Relaxed crystal structures

Bi4SiSe7 (P-3m1), relaxed in r2SCAN+D4:
{"group": "P-3m1", "cell": {"a": 4.103, "c": 22.941}, "sites": [["Bi", "2d", "1/3", "2/3", 0.1518], ["Bi", "2d", "1/3", "2/3", 0.4148], ["Si", "1a", 0, 0, 0], ["Se", "1b", 0, 0, 0.5], ["Se", "2c", 0, 0, 0.2204], ["Se", "2d", "1/3", "2/3", 0.6537], ["Se", "2d", "1/3", "2/3", 0.9348]]}

AgBi4Te7 (P-3m1), relaxed in r2SCAN+D4:
{"group": "P-3m1", "cell": {"a": 4.355, "c": 24.249}, "sites": [["Ag", "1a", 0, 0, 0], ["Bi", "2d", "1/3", "2/3", 0.1466], ["Bi", "2d", "1/3", "2/3", 0.4147], ["Te", "1b", 0, 0, 0.5], ["Te", "2c", 0, 0, 0.2192], ["Te", "2d", "1/3", "2/3", 0.6568], ["Te", "2d", "1/3", "2/3", 0.9352]]}

AgBi4Te6I (P3m1), no spin, relaxed in r2SCAN+D4:
{"group": "P3m1", "cell": {"a": 4.414, "c": 24.546}, "sites": [["Ag", "1a", 0, 0, 0], ["Bi", "1b", "1/3", "2/3", 0.1568], ["Bi", "1c", "2/3", "1/3", 0.8692], ["Bi", "1b", "1/3", "2/3", 0.4422], ["Bi", "1c", "2/3", "1/3", 0.6083], ["Te", "1a", 0, 0, 0.5249], ["I", "1a", 0, 0, 0.2402], ["Te", "1a", 0, 0, 0.801], ["Te", "1b", "1/3", "2/3", 0.6776], ["Te", "1c", "2/3", "1/3", 0.3729], ["Te", "1b", "1/3", "2/3", 0.9534], ["Te", "1c", "2/3", "1/3", 0.0863]]}

CdSb4Se7 (P-3m1), relaxed in r2SCAN+D4:
{"group": "P-3m1", "cell": {"a": 4.045, "c": 22.559}, "sites": [["Cd", "1a", 0, 0, 0], ["Sb", "2d", "1/3", "2/3", 0.154], ["Sb", "2d", "1/3", "2/3", 0.417], ["Se", "1b", 0, 0, 0.5], ["Se", "2c", 0, 0, 0.221], ["Se", "2d", "1/3", "2/3", 0.651], ["Se", "2d", "1/3", "2/3", 0.9302]]}

Bi4CdTe7 (P-3m1), relaxed in r2SCAN+D4:
{"group": "P-3m1", "cell": {"a": 4.392, "c": 24.485}, "sites": [["Bi", "2d", "1/3", "2/3", 0.1524], ["Bi", "2d", "1/3", "2/3", 0.4164], ["Cd", "1a", 0, 0, 0], ["Te", "1b", 0, 0, 0.5], ["Te", "2c", 0, 0, 0.2217], ["Te", "2d", "1/3", "2/3", 0.6536], ["Te", "2d", "1/3", "2/3", 0.9322]]}

Bi4CdSe7 (P-3m1), no spin, relaxed in r2SCAN+D4:
{"group": "P-3m1", "cell": {"a": 4.135, "c": 22.85}, "sites": [["Cd", "1a", 0, 0, 0], ["Bi", "2d", "1/3", "2/3", 0.1533], ["Bi", "2d", "1/3", "2/3", 0.4151], ["Se", "1b", 0, 0, 0.5], ["Se", "2c", 0, 0, 0.2207], ["Se", "2d", "1/3", "2/3", 0.653], ["Se", "2d", "1/3", "2/3", 0.9328]]}

GeSb4Se7 (P-3m1), relaxed in r2SCAN+D4:
{"group": "P-3m1", "cell": {"a": 4.02, "c": 22.7}, "sites": [["Ge", "1a", 0, 0, 0], ["Sb", "2d", "1/3", "2/3", 0.1538], ["Sb", "2d", "1/3", "2/3", 0.4171], ["Se", "1b", 0, 0, 0.5], ["Se", "2c", 0, 0, 0.2215], ["Se", "2d", "1/3", "2/3", 0.6511], ["Se", "2d", "1/3", "2/3", 0.93]]}

AgBiS2 (R-3m), relaxed in r2SCAN+D4:
{"group": "R-3m", "cell": {"a": 4.012, "c": 18.867}, "sites": [["Ag", "3a", 0, 0, 0], ["Bi", "3b", 0, 0, 0.5], ["S", "6c", 0, 0, 0.2529]]}

Bi4GeSe7 (P-3m1), relaxed in r2SCAN+D4:
{"group": "P-3m1", "cell": {"a": 4.125, "c": 22.983}, "sites": [["Bi", "2d", "1/3", "2/3", 0.1542], ["Bi", "2d", "1/3", "2/3", 0.4153], ["Ge", "1a", 0, 0, 0], ["Se", "1b", 0, 0, 0.5], ["Se", "2c", 0, 0, 0.222], ["Se", "2d", "1/3", "2/3", 0.6526], ["Se", "2d", "1/3", "2/3", 0.9312]]}

GeSb4S7 (P-3m1), relaxed in r2SCAN+D4:
{"group": "P-3m1", "cell": {"a": 3.879, "c": 21.823}, "sites": [["Ge", "1a", 0, 0, 0], ["Sb", "2d", "1/3", "2/3", 0.1538], ["Sb", "2d", "1/3", "2/3", 0.4168], ["S", "1b", 0, 0, 0.5], ["S", "2c", 0, 0, 0.219], ["S", "2d", "1/3", "2/3", 0.6487], ["S", "2d", "1/3", "2/3", 0.93]]}

HgSb4Te7 (P-3m1), relaxed in r2SCAN+D4:
{"group": "P-3m1", "cell": {"a": 4.32, "c": 23.851}, "sites": [["Hg", "1a", 0, 0, 0], ["Sb", "2d", "1/3", "2/3", 0.1538], ["Sb", "2d", "1/3", "2/3", 0.4177], ["Te", "1b", 0, 0, 0.5], ["Te", "2c", 0, 0, 0.2236], ["Te", "2d", "1/3", "2/3", 0.6529], ["Te", "2d", "1/3", "2/3", 0.9278]]}

AuSb4Te7 (P-3m1), relaxed in r2SCAN+D4:
{"group": "P-3m1", "cell": {"a": 4.26, "c": 23.845}, "sites": [["Au", "1a", 0, 0, 0], ["Sb", "2d", "1/3", "2/3", 0.1452], ["Sb", "2d", "1/3", "2/3", 0.4165], ["Te", "1b", 0, 0, 0.5], ["Te", "2c", 0, 0, 0.217], ["Te", "2d", "1/3", "2/3", 0.6553], ["Te", "2d", "1/3", "2/3", 0.9352]]}
